Relaxed point defects in CdGeCu2Te4 (I-42m)

Each is one defect in a periodic cell, named by the atoms that it adds and removes. Nearby atoms may have rearranged, and its site needn't be the most stable one. Unless it was free, the lattice is the bulk crystal's, which may come from another functional.

One Cu vacancy (Cd8Cu15Ge8Te32), relaxed in r2SCAN+rVV10:
63
Lattice="-12.3006 0 0 0 -12.3006 0 18.4509 18.4509 11.9197" pbc="T T T"
Ge -9.215 -9.263 0.023
Ge -3.085 -9.188 0.023
Cd -6.148 -6.131 0.001
Ge -9.255 -3.08 0.002
Ge -3.046 -3.07 0.002
Cd -6.152 -0.019 0.001
Cd -0.058 -6.232 0.078
Cd 0.058 0.081 0.078
Te -7.766 -7.761 1.636
Te -4.504 -4.524 1.646
Te -7.796 -1.627 1.646
Te -4.535 1.611 1.636
Te -1.587 -7.917 1.725
Te 1.618 -4.555 1.651
Te -1.618 -1.596 1.651
Te 1.587 1.767 1.725
Cu -3.023 -6.185 2.922
Cu 3.023 0.035 2.922
Cu 3.04 -6.202 3.038
Cu -6.15 -3.075 2.98
Cu 0 -3.075 2.976
Cu -3.04 0.052 3.038
Cu -6.15 3.075 2.983
Te -1.308 1.488 4.235
Te 1.308 4.662 4.235
Te -1.464 -4.69 4.324
Te 4.702 -4.721 4.314
Te 1.464 -1.46 4.324
Te -4.702 -1.429 4.314
Te 4.671 1.458 4.309
Te -4.671 4.693 4.309
Ge -0.038 -0.01 5.937
Cd -2.994 3.017 5.882
Cd 2.994 3.133 5.882
Ge 0.038 6.16 5.937
Cd 9.206 -3.073 5.959
Ge 6.145 0.029 5.957
Ge 6.155 6.121 5.957
Cd 3.094 9.223 5.959
Te 1.447 1.442 7.572
Te 7.628 1.478 7.582
Te 4.672 4.672 7.582
Te 10.853 4.708 7.572
Te 1.467 7.612 7.609
Te 7.587 7.595 7.607
Te 10.834 10.839 7.609
Te 4.714 10.855 7.607
Cu 6.15 3.075 8.94
Cu 12.301 3.075 8.912
Cu 3.087 6.149 8.949
Cu 9.224 6.139 8.931
Cu 12.301 9.225 8.94
Cu 3.076 12.312 8.931
Cu 9.214 12.302 8.949
Cu 6.15 9.225 8.968
Te 13.931 4.511 10.273
Te 7.747 4.553 10.297
Te 4.517 7.778 10.308
Te 10.687 7.759 10.27
Te 7.783 10.673 10.308
Te 13.914 10.692 10.27
Te 4.553 13.898 10.297
Te 10.671 13.939 10.273
